Relaxed structures from a DFT study of an O vacancy near the interface of amorphous Al2O3 on amorphous InGa3Zn2O8

They can include metastable forms and reference structures, such as a clean host or a free molecule. Learned potentials proposed many of the starting structures, and made any amorphous part.

A periodic cell (Al52Ga30In10O157Zn20, charge +2), relaxed in r2SCAN:
269
Lattice="11 0 0 0 11 0 0 0 25.3497" pbc="T T T"
O 0.016 9.176 0.088
O 7.759 9.382 0.229
Ga 8.394 4.206 0.348
Zn 7.429 0.351 0.599
In 2.655 3.753 0.57
Zn 3.585 0.597 0.697
O 5.54 7.169 0.702
Ga 5.51 5.208 1.015
Ga 3.516 7.317 1.029
Ga 9.418 9.185 1.007
O 5.632 3.191 1.215
O 3.652 5.418 1.216
O 9.044 5.695 1.233
O 1.621 7.6 1.254
In 0.09 6.215 1.595
Zn 1.313 9.563 1.599
O 0.263 1.122 1.668
O 8.835 3.061 1.707
O 3.167 10.02 1.671
O 3.009 2.147 1.779
O 8.918 10.64 2.109
O 6.202 0.366 2.154
Zn 10.683 2.912 2.25
O 0.879 4.4 2.392
O 9.852 7.897 2.36
Ga 5.952 2.095 2.613
O 6.025 5.527 2.826
O 3.95 7.805 2.808
Zn 8.344 6.582 2.875
O 7.211 8.108 3.04
Ga 10.287 0.351 3.118
Zn 8.311 3.931 3.331
Ga 5.637 7.321 3.405
Ga 3.765 9.809 3.401
O 0.418 9.866 3.484
In 7.215 10.11 3.502
Ga 2.85 1.989 3.569
O 0.861 6.696 3.8
O 7.23 2.449 3.922
O 4.64 2.577 3.922
Zn 4.789 4.606 3.96
Ga 10.726 8.167 3.993
O 2.881 0.306 4.151
O 10.086 1.915 4.152
Ga 1.324 4.788 4.163
Zn 2.741 7.136 4.287
O 8.63 5.402 4.405
O 5.343 9.762 4.363
O 1.773 2.934 4.671
O 3.114 5.255 4.692
O 8.723 10.741 4.862
O 2.883 8.883 5.028
Ga 8.351 1.576 5.148
Zn 1.573 10.366 5.114
O 5.179 7.255 5.205
Ga 5.517 2.474 5.605
O 5.922 4.287 5.647
O 10.058 8.05 5.651
Zn 10.737 2.906 5.885
O 0.544 4.716 5.871
Ga 4.553 8.878 5.975
O 6.693 1.147 6.078
In 7.779 5.059 6.348
O 8.809 2.873 6.44
Zn 4.774 5.894 6.427
In 2.439 3.846 6.649
Zn 10.758 6.354 6.621
In 9.159 9.648 6.698
O 0.514 10.323 6.655
O 4.081 2.461 6.777
O 4.525 10.475 6.979
O 7.131 9.214 7.199
O 1.377 7.086 7.427
Ga 6.302 10.83 7.36
O 0.963 2.439 7.472
O 9.233 5.774 7.546
O 6.297 6.09 7.648
Ga 0.856 8.762 7.739
Zn 1.513 0.559 7.805
O 3.652 5.117 7.776
O 4.202 8.091 7.803
O 8.945 0.295 8.084
In 8.084 2.214 8.443
Ga 4.494 1.947 8.49
O 10.133 8.854 8.469
O 6.172 1.182 8.678
Zn 2.901 6.752 8.709
Ga 3.865 9.835 8.689
In 6.2 7.877 8.784
O 2.006 9.648 8.819
O 3.195 0.778 8.936
O 7.158 4.029 8.897
Ga 5.466 4.871 8.935
Ga 0.387 2.75 9.25
Zn 8.824 5.123 9.302
O 9.656 3.23 9.524
O 5.509 9.741 9.613
O 4.565 3.333 9.688
O 0.275 0.903 9.757
O 1.653 3.983 9.789
Ga 9.628 10.941 9.806
Ga 9.525 7.917 9.916
O 4.887 6.332 9.964
O 7.798 7.343 9.982
Zn 1.939 0.098 10.395
O 10.075 6.246 10.415
Zn 6.341 0.248 10.559
O 8.23 1.001 10.558
O 2.096 6.988 10.574
Ga 3.116 3.382 10.813
O 9.835 9.479 10.992
In 0.798 5.437 11.163
O 3.032 9.814 11.268
O 2.485 1.801 11.525
In 9.154 2.581 11.66
Zn 7.893 6.328 11.737
Ga 4.491 6.38 11.767
Ga 2.219 8.318 11.877
O 5.35 1.034 12.037
O 0.012 3.545 11.964
O 3.536 4.715 12.032
O 8.223 4.456 12.118
O 6.125 6.9 12.425
Zn 3.718 0.172 12.49
O 10.32 1.087 12.806
Ga 1.097 1.58 12.782
Ga 9.889 9.108 12.844
O 3.517 7.486 12.945
O 8.546 7.832 12.977
O 0.675 8.346 13.001
O 0.672 5.654 13.287
Ga 6.208 1.858 13.399
O 2.004 0.081 13.451
Ga 6.785 8.248 13.545
O 8.054 2.117 13.615
O 6.008 3.672 13.645
Al 0.09 4.065 13.687
Zn 4.136 4.124 13.738
Al 7.834 4.098 13.811
O 6.597 10.043 13.771
O 1.314 2.854 14.057
Al 0.745 7.073 14.28
O 9.736 10.03 14.427
Ga 9.468 0.938 14.563
O 9.567 4.055 14.577
O 7.518 5.607 14.786
Al 3.781 7.5 14.769
O 4.237 5.705 14.982
O 5.548 1.363 15.113
O 5.783 7.626 15.083
O 3.404 9.302 15.055
Al 2.047 10.485 15.079
O 2.138 6.799 15.277
O 10.381 7.293 15.339
Al 6.518 10.849 15.308
O 3.336 3.415 15.47
Al 5.9 5.803 15.614
Al 8.815 6.5 15.695
Al 1.48 2.487 15.822
Al 2.599 5.103 15.832
O 8.109 0.374 15.907
O 10.571 1.904 15.856
Al 9.986 9.013 15.948
O 2.351 0.943 16.021
O 8.296 8.216 16.049
O 0.738 9.68 15.991
O 0.895 4.267 16.092
Al 4.839 2.702 16.154
Al 9.874 3.564 16.361
O 5.858 4.14 16.468
O 5.791 9.816 16.518
Al 6.643 8.221 16.726
Al 4.12 9.373 16.681
O 8.166 2.896 16.933
O 9.05 5.195 16.922
O 4.13 7.673 17.033
O 6.736 6.394 17.18
Al 7.372 4.441 17.35
Al 8.077 1.237 17.456
O 2.722 5.274 17.581
O 4.407 1.981 17.672
Al 1.244 9.662 17.706
O 3.017 10.207 17.665
O 1.63 2.508 17.789
Al 2.799 1.039 17.909
Al 2.875 6.966 18.024
O 10.243 9.132 18.004
O 10.41 3.464 18.187
Al 1.228 4.332 18.151
O 1.467 7.994 18.152
O 6.638 0.66 18.308
O 9.48 0.836 18.464
O 0.216 5.768 18.48
O 6.972 8.576 18.457
O 1 0.19 18.597
Al 0.037 1.809 18.573
Al 9.569 5.083 18.863
Al 7.343 6.863 18.943
Al 10.836 7.462 18.859
O 7.581 4.814 19.079
O 9.093 6.886 19.067
Al 5.248 1.609 19.221
Al 6.518 10.124 19.322
Al 9.583 10.255 19.286
O 3.474 0.953 19.672
O 3.389 6.784 19.703
O 4.979 9.302 19.856
O 1.846 4.208 19.994
O 5.983 6.437 20.049
O 6.126 2.883 20.188
O 8.075 10.231 20.205
O 0.522 1.831 20.326
Al 4.781 7.663 20.432
Al 1.129 0.094 20.464
Al 6.225 4.674 20.507
O 5.743 0.47 20.591
O 9.898 4.702 20.576
O 0.322 7.498 20.58
O 2.303 9.703 20.611
Al 2.956 5.384 20.699
O 10.619 10.155 20.688
Al 3.955 10.541 20.698
Al 1.263 3.088 21.254
O 4.402 4.554 21.296
Al 0.103 5.876 21.418
Al 1.923 8.038 21.432
Al 6.691 1.736 21.604
O 7.325 8.139 21.765
O 1.888 6.174 21.854
O 3.786 8.051 21.857
Al 7.87 9.784 21.898
Al 8.953 4.315 22.035
O 7.252 4.931 22.022
O 8.368 2.471 22.069
O 1.067 0.229 22.327
O 2.654 2.479 22.259
O 0.392 4.107 22.424
Al 10.928 9.852 22.472
O 3.939 10.944 22.528
Al 4.157 3.396 22.64
O 9.717 6.142 22.574
O 6.991 0.097 22.726
Al 8.658 7.534 22.752
O 5.665 2.493 22.857
O 9.314 9.244 22.858
O 1.019 8.533 22.981
Al 2.495 0.853 23.062
O 5.035 6.215 23.444
Al 6.628 5.694 23.5
Al 4.3 7.75 23.477
Al 5.41 10.758 23.532
Al 8.831 2.061 23.741
O 9.316 3.899 24.028
O 5.465 9.039 24.016
Al 0.054 4.524 24.083
O 7.656 7.016 24.14
O 10.129 1.077 24.259
O 4.083 3.478 24.417
O 3.003 7.838 24.632
Al 1.18 7.826 24.669
O 2.081 0.866 24.752
Al 5.728 2.575 24.767
O 0.519 6.079 24.791
O 5.16 0.809 24.926
O 7.501 1.993 24.889
O 6.712 4.612 24.936
Al 6.626 8.153 25.059
O 0.747 3.276 25.172
Al 0.488 1.44 25.268

A periodic cell (Al52Ga30In10O157Zn20, charge +1, net moment 1 μB), relaxed in r2SCAN:
269
Lattice="11 0 0 0 11 0 0 0 25.3497" pbc="T T T"
Ga 8.437 4.023 0.186
O 7.795 9.416 0.225
O 0.232 9.821 0.197
In 2.542 3.885 0.42
Zn 7.459 0.342 0.706
Zn 3.59 0.68 0.68
O 5.624 7.18 0.728
Ga 9.51 9.132 0.935
Ga 5.547 5.209 0.97
Ga 3.52 7.346 0.96
O 1.531 7.745 1.042
O 3.694 5.471 1.142
O 9.065 5.585 1.065
O 5.748 3.187 1.195
In 0.132 6.18 1.391
Zn 10.938 2.834 1.622
O 8.991 2.914 1.554
O 0.3 0.914 1.686
O 2.942 2.266 1.678
O 3.241 10.078 1.681
Zn 1.362 9.896 1.881
O 8.936 10.575 2.124
O 6.219 0.36 2.205
O 9.898 7.828 2.278
O 0.805 4.376 2.358
Ga 6.026 2.116 2.622
Zn 8.341 6.422 2.721
O 6.016 5.507 2.797
O 3.939 7.816 2.75
O 7.274 8.004 3.091
Ga 10.228 0.388 3.171
Zn 8.733 3.675 3.271
Ga 5.636 7.289 3.332
Ga 3.822 9.825 3.404
Ga 2.829 2.014 3.475
In 7.257 10.023 3.483
O 0.352 9.863 3.594
O 0.926 6.693 3.703
O 7.298 2.474 3.901
O 4.64 2.554 3.869
Zn 4.776 4.594 3.917
Ga 10.717 8.088 3.942
O 2.848 0.318 4.079
Ga 1.276 4.764 4.093
O 10.001 1.913 4.235
O 8.729 5.264 4.269
Zn 2.774 7.117 4.263
O 5.384 9.729 4.367
O 1.769 2.918 4.631
O 3.09 5.216 4.653
O 8.691 10.711 4.888
O 2.911 8.885 5
O 5.14 7.207 5.147
Zn 1.6 10.357 5.13
Ga 8.297 1.548 5.19
Ga 5.465 2.455 5.578
O 5.903 4.26 5.616
O 10.069 8.011 5.622
O 0.52 4.714 5.82
Zn 10.699 2.911 5.878
Ga 4.575 8.838 5.955
O 6.633 1.125 6.053
In 7.812 5.006 6.184
Zn 4.8 5.861 6.416
O 8.746 2.873 6.479
In 2.428 3.859 6.571
Zn 10.752 6.338 6.617
In 9.153 9.603 6.681
O 0.556 10.302 6.688
O 4.04 2.437 6.751
O 4.517 10.442 6.963
O 7.115 9.185 7.184
Ga 6.294 10.81 7.357
O 0.943 2.463 7.452
O 9.189 5.733 7.472
O 1.356 7.058 7.46
O 6.321 6.016 7.638
O 3.642 5.095 7.746
Zn 1.492 0.587 7.794
O 4.217 8.05 7.771
Ga 0.866 8.746 7.772
O 8.897 0.279 8.063
Ga 4.451 1.931 8.466
In 8.05 2.225 8.474
O 10.122 8.849 8.462
O 6.138 1.174 8.665
Zn 2.905 6.715 8.707
Ga 3.86 9.796 8.662
In 6.198 7.834 8.755
O 3.159 0.746 8.904
Ga 5.467 4.841 8.95
O 2.028 9.555 8.895
O 7.136 4.003 9.085
Ga 0.376 2.752 9.235
Zn 8.779 5.144 9.25
O 9.65 3.23 9.52
O 5.502 9.719 9.59
O 0.271 0.884 9.716
O 4.52 3.307 9.671
O 1.644 3.97 9.798
Ga 9.608 10.94 9.776
Ga 9.515 7.916 9.92
O 4.869 6.314 9.953
O 7.795 7.311 9.965
O 10.095 6.24 10.34
Zn 1.933 0.072 10.391
O 8.213 1.002 10.547
Zn 6.303 0.244 10.553
O 2.145 6.957 10.614
Ga 3.098 3.362 10.828
O 9.813 9.486 10.98
In 0.785 5.43 11.15
O 3.023 9.824 11.321
O 2.459 1.779 11.538
In 9.136 2.591 11.653
Zn 7.848 6.315 11.735
Ga 4.442 6.386 11.758
Ga 2.221 8.316 11.902
O 5.328 1.034 12.042
O 10.999 3.539 11.959
O 3.531 4.697 12.04
O 8.231 4.47 12.145
O 6.089 6.912 12.403
Zn 3.696 0.173 12.544
O 10.303 1.105 12.83
Ga 1.087 1.575 12.819
Ga 9.866 9.117 12.837
O 8.515 7.848 12.95
O 3.507 7.484 12.983
O 0.65 8.346 12.986
O 0.638 5.654 13.266
Ga 6.186 1.878 13.397
O 1.979 0.082 13.506
Ga 6.753 8.248 13.534
O 8.033 2.127 13.615
O 5.992 3.69 13.658
Al 0.062 4.066 13.675
Al 7.833 4.098 13.831
Zn 4.114 4.158 13.769
O 6.577 10.043 13.77
O 1.293 2.873 14.077
Al 0.727 7.067 14.259
O 9.729 10.039 14.423
Ga 9.457 0.962 14.588
O 9.561 4.045 14.593
O 7.515 5.613 14.788
Al 3.764 7.51 14.829
O 4.229 5.715 15.024
O 5.526 1.371 15.106
O 5.798 7.621 15.091
O 3.391 9.319 15.084
Al 2.024 10.486 15.145
O 2.108 6.797 15.263
O 10.359 7.295 15.309
Al 6.496 10.856 15.306
O 3.311 3.443 15.503
Al 5.902 5.791 15.629
Al 8.807 6.497 15.717
O 8.091 0.381 15.907
O 10.565 1.92 15.905
Al 1.465 2.522 15.85
Al 2.569 5.137 15.883
Al 9.979 9.004 15.921
O 2.313 0.971 16.04
O 0.7 9.667 16.046
O 0.864 4.292 16.138
O 8.305 8.223 16.08
Al 4.821 2.711 16.16
Al 9.898 3.608 16.407
O 5.872 4.127 16.485
O 5.777 9.82 16.516
Al 6.631 8.223 16.722
Al 4.105 9.386 16.727
O 8.182 2.888 16.94
O 9.063 5.209 16.931
O 4.106 7.67 16.992
O 6.75 6.376 17.183
Al 7.406 4.43 17.364
Al 8.063 1.232 17.468
O 2.705 5.328 17.623
O 2.943 10.209 17.644
O 4.38 1.95 17.65
O 1.616 2.542 17.814
Al 1.189 9.63 17.783
Al 2.751 1.035 17.917
Al 2.954 6.999 18.141
O 10.277 9.12 18.136
O 6.627 0.64 18.321
O 10.376 3.486 18.277
Al 1.266 4.359 18.256
O 1.486 7.966 18.255
O 6.947 8.55 18.448
O 9.444 0.831 18.502
O 0.971 0.216 18.61
Al 0.009 1.824 18.576
O 0.212 5.739 18.663
Al 7.352 6.852 18.921
Al 10.846 7.448 19
O 7.63 4.756 19.101
Al 9.565 5.072 19.05
O 9.085 6.877 19.134
Al 5.209 1.561 19.19
Al 6.47 10.079 19.335
Al 9.545 10.258 19.351
O 4.826 9.357 19.62
O 3.481 0.941 19.669
O 3.578 6.818 19.761
O 2.003 4.243 20.025
O 6.049 2.896 20.127
O 6.062 6.43 20.065
O 8.037 10.079 20.223
O 0.549 1.913 20.299
Al 1.077 0.163 20.487
Al 6.223 4.694 20.5
O 5.776 0.441 20.606
Al 5.004 7.827 20.585
O 2.196 9.754 20.6
O 0.275 7.525 20.729
Al 3.884 10.47 20.668
O 9.819 4.814 20.849
Al 3.044 5.491 20.771
O 10.523 10.336 20.786
Al 1.432 3.07 21.228
O 4.469 4.599 21.37
Al 6.614 1.777 21.463
Al 1.851 8.154 21.518
O 6.34 8.523 21.62
Al 0.183 5.884 21.672
O 3.714 8.241 21.849
O 8.318 2.252 21.946
O 1.968 6.29 21.908
Al 7.674 9.546 21.871
O 7.257 4.835 22.029
Al 8.846 4 22.087
O 1.098 0.39 22.294
O 2.788 2.439 22.251
O 0.614 4.065 22.402
O 4.005 10.931 22.495
Al 10.722 10.178 22.585
Al 4.222 3.398 22.651
O 9.18 9.088 22.727
O 7.165 0.074 22.83
O 5.709 2.443 22.841
Al 2.572 0.827 23.044
O 10.269 6.259 23.139
O 0.93 8.835 23.078
Al 6.68 5.753 23.438
O 5.112 6.377 23.43
Al 4.399 7.93 23.401
Al 8.476 1.268 23.458
Al 5.455 10.811 23.534
Al 9.328 7.576 23.629
O 10.01 0.464 23.858
O 9.317 3.857 23.855
Al 0.088 4.104 24.046
O 7.678 7.11 24.041
O 5.52 9.151 24.116
O 4.125 3.493 24.415
O 3.139 8.117 24.619
O 2.124 0.505 24.7
O 7.579 1.9 24.843
Al 5.774 2.597 24.766
O 6.731 4.594 24.845
Al 1.43 8.594 24.763
O 5.171 0.864 24.918
O 0.512 2.625 25.012
Al 0.392 0.783 25.15
O 1.014 5.172 25.087
Al 6.652 8.188 25.07

A periodic cell (Al52Ga30In10O157Zn20, charge +2), relaxed in r2SCAN:
269
Lattice="11 0 0 0 11 0 0 0 25.3497" pbc="T T T"
O 0.058 9.79 0.233
Ga 8.487 4.168 0.298
O 7.824 9.402 0.253
In 2.565 3.897 0.489
Zn 7.346 0.308 0.659
Zn 3.579 0.608 0.708
O 5.623 7.242 0.728
Ga 5.534 5.241 0.982
Ga 3.554 7.424 0.961
O 1.557 7.851 0.977
O 3.684 5.532 1.115
O 9.146 5.683 1.13
Ga 9.441 9.289 1.101
O 5.694 3.182 1.212
In 0.219 6.229 1.383
O 9.077 2.983 1.564
O 2.935 2.192 1.669
Zn 0.006 2.805 1.69
O 3.175 10.043 1.718
O 0.279 0.883 1.751
Zn 1.302 9.754 1.951
O 6.139 0.333 2.201
O 9.922 7.9 2.243
O 8.862 10.69 2.208
O 0.935 4.371 2.295
Ga 6.007 2.101 2.623
O 6.017 5.536 2.795
Zn 8.358 6.45 2.781
O 3.945 7.818 2.771
O 7.295 8.039 3.123
Ga 10.205 0.402 3.272
Zn 8.757 3.647 3.324
Ga 5.652 7.319 3.365
Ga 3.798 9.802 3.432
Ga 2.841 1.98 3.479
In 7.215 10.07 3.544
O 0.903 6.687 3.624
O 0.319 9.857 3.644
O 7.314 2.431 3.866
O 4.635 2.552 3.873
Zn 4.804 4.597 3.932
Ga 10.692 8.072 3.957
O 2.855 0.299 4.118
Ga 1.303 4.732 4.07
O 9.99 1.964 4.274
O 8.706 5.256 4.296
Zn 2.762 7.098 4.264
O 5.362 9.687 4.384
O 1.778 2.908 4.608
O 3.091 5.216 4.633
O 8.718 10.73 4.91
O 2.887 8.856 5.012
Ga 8.264 1.552 5.224
O 5.137 7.184 5.167
Zn 1.604 10.35 5.169
Ga 5.426 2.429 5.594
O 5.892 4.228 5.623
O 10.013 7.972 5.611
O 0.509 4.713 5.779
Zn 10.635 2.953 5.94
O 6.588 1.077 6.017
Ga 4.552 8.804 5.983
In 7.78 5.004 6.221
Zn 4.771 5.84 6.432
O 8.694 2.861 6.517
In 2.399 3.841 6.57
Zn 10.731 6.322 6.623
O 3.998 2.416 6.75
In 9.139 9.589 6.705
O 0.515 10.279 6.692
O 4.488 10.418 6.964
O 7.094 9.17 7.165
O 1.362 7.04 7.402
Ga 6.263 10.789 7.372
O 0.908 2.462 7.456
O 9.2 5.672 7.493
O 6.301 5.997 7.642
O 3.606 5.076 7.745
Zn 1.439 0.57 7.803
O 4.196 8.026 7.788
Ga 0.85 8.711 7.766
O 8.875 0.254 8.101
O 10.106 8.761 8.432
Ga 4.417 1.916 8.466
In 8.03 2.213 8.527
O 6.114 1.179 8.647
Zn 2.864 6.682 8.717
Ga 3.832 9.781 8.67
In 6.179 7.824 8.757
O 3.127 0.724 8.885
O 1.998 9.535 8.884
Ga 5.456 4.825 8.969
O 7.124 4 9.106
Ga 0.362 2.743 9.248
Zn 8.766 5.13 9.283
O 9.644 3.224 9.555
O 5.501 9.731 9.559
O 0.252 0.873 9.718
O 4.495 3.295 9.663
O 1.61 3.967 9.82
Ga 9.576 10.959 9.826
Ga 9.495 7.901 9.923
O 4.851 6.302 9.956
O 7.768 7.314 9.967
Zn 1.914 0.039 10.377
O 10.043 6.226 10.399
Zn 6.286 0.245 10.55
O 8.182 1.025 10.566
O 2.068 6.93 10.587
Ga 3.074 3.352 10.825
O 9.796 9.475 10.973
In 0.733 5.396 11.204
O 3.03 9.783 11.276
O 2.446 1.745 11.488
In 9.143 2.612 11.692
Zn 7.853 6.314 11.739
Ga 4.454 6.356 11.764
Ga 2.192 8.289 11.86
O 5.318 1.02 12.046
O 3.539 4.674 12.035
O 10.994 3.533 12.064
O 8.178 4.46 12.141
O 6.086 6.899 12.42
Zn 3.679 0.156 12.499
Ga 1.049 1.536 12.744
O 10.275 1.033 12.778
Ga 9.86 9.113 12.837
O 3.483 7.462 12.946
O 8.508 7.841 12.962
O 0.638 8.336 12.979
O 0.689 5.645 13.304
O 1.961 0.034 13.443
Ga 6.188 1.842 13.408
Ga 6.748 8.239 13.546
O 8.032 2.102 13.622
O 5.986 3.653 13.686
Al 0.16 4.06 13.847
Zn 4.112 4.103 13.75
Al 7.813 4.095 13.833
O 6.561 10.031 13.789
O 1.365 2.758 14.019
Al 0.725 7.076 14.271
O 9.71 10.023 14.43
Ga 9.44 0.935 14.558
O 9.527 4.044 14.581
O 7.488 5.603 14.81
Al 3.752 7.489 14.765
O 4.201 5.694 14.989
O 5.521 1.352 15.125
O 5.756 7.613 15.099
O 3.386 9.287 15.068
Al 2.02 10.462 15.079
O 2.11 6.822 15.289
O 10.354 7.289 15.324
Al 6.484 10.838 15.326
O 3.31 3.408 15.487
Al 5.865 5.792 15.634
Al 8.796 6.493 15.704
Al 1.496 2.481 15.788
O 0.827 4.282 15.819
Al 2.535 5.103 15.803
O 8.079 0.376 15.909
O 10.554 1.906 15.861
Al 9.964 9.002 15.937
O 2.325 0.917 16.026
O 0.712 9.652 16.002
O 8.282 8.21 16.069
Al 4.821 2.702 16.159
Al 9.855 3.582 16.354
O 5.835 4.137 16.5
O 5.763 9.799 16.54
Al 6.626 8.205 16.737
Al 4.091 9.343 16.699
O 8.157 2.915 16.947
O 9.053 5.212 16.945
O 4.093 7.645 17.062
O 6.721 6.383 17.202
Al 8.051 1.251 17.447
Al 7.361 4.463 17.369
O 2.617 5.246 17.553
O 4.372 1.968 17.667
O 1.62 2.553 17.738
Al 1.209 9.641 17.721
O 2.991 10.186 17.679
Al 2.766 1.024 17.89
Al 2.824 6.93 18.031
O 10.243 9.145 18.073
O 10.43 3.499 18.172
O 1.439 7.983 18.21
O 6.611 0.675 18.301
Al 1.254 4.314 18.336
O 9.454 0.857 18.454
Al 0.016 1.814 18.505
O 6.947 8.565 18.464
O 0.985 0.204 18.559
O 0.24 5.76 18.62
Al 9.563 5.086 18.909
Al 7.334 6.87 18.979
Al 10.819 7.473 18.951
O 7.582 4.811 19.107
O 9.085 6.883 19.087
Al 5.21 1.615 19.212
Al 6.488 10.124 19.295
Al 9.562 10.296 19.312
O 3.429 0.958 19.673
O 3.381 6.711 19.687
O 4.945 9.297 19.832
O 1.94 4.175 20.073
O 5.959 6.431 20.062
O 0.544 1.88 20.229
O 6.07 2.896 20.19
O 8.035 10.219 20.186
Al 1.119 0.141 20.434
Al 4.725 7.651 20.384
Al 6.225 4.682 20.534
O 5.712 0.468 20.571
O 9.89 4.707 20.631
O 2.259 9.727 20.624
O 0.235 7.553 20.697
O 10.556 10.316 20.749
Al 3.929 10.534 20.675
Al 2.953 5.424 20.815
Al 1.356 2.981 21.273
O 4.41 4.591 21.398
Al 0.085 5.864 21.511
Al 1.809 8.145 21.538
Al 6.679 1.728 21.558
O 7.379 8.055 21.707
O 3.757 8.04 21.838
O 1.838 6.239 21.91
Al 7.858 9.719 21.867
O 8.356 2.411 22.004
Al 8.968 4.25 22.083
O 7.264 4.896 22.05
O 1.095 0.442 22.244
O 2.737 2.422 22.344
O 0.441 3.962 22.406
O 3.984 10.884 22.508
Al 10.759 10.228 22.591
O 7.053 0.116 22.68
Al 4.201 3.381 22.687
O 9.736 6.077 22.68
Al 8.718 7.507 22.735
O 9.295 9.221 22.839
O 5.694 2.452 22.876
Al 2.549 0.755 23.081
O 1.01 8.895 23.065
Al 4.413 7.848 23.425
Al 6.66 5.714 23.509
O 5.073 6.281 23.525
Al 5.472 10.793 23.5
Al 8.771 1.812 23.634
O 10.077 0.635 23.913
O 5.653 9.075 23.919
O 9.369 3.641 23.993
Al 0.174 3.895 24.105
O 7.707 7.022 24.134
O 4.113 3.473 24.456
O 3.227 8.25 24.636
O 2.046 0.094 24.691
Al 1.574 8.931 24.749
Al 5.756 2.561 24.792
O 5.128 0.8 24.913
O 7.523 1.871 24.879
O 6.78 4.596 24.925
Al 6.713 8.17 25.046
O 0.74 2.506 25.06
O 0.95 5.132 25.05
Al 0.37 0.699 25.245
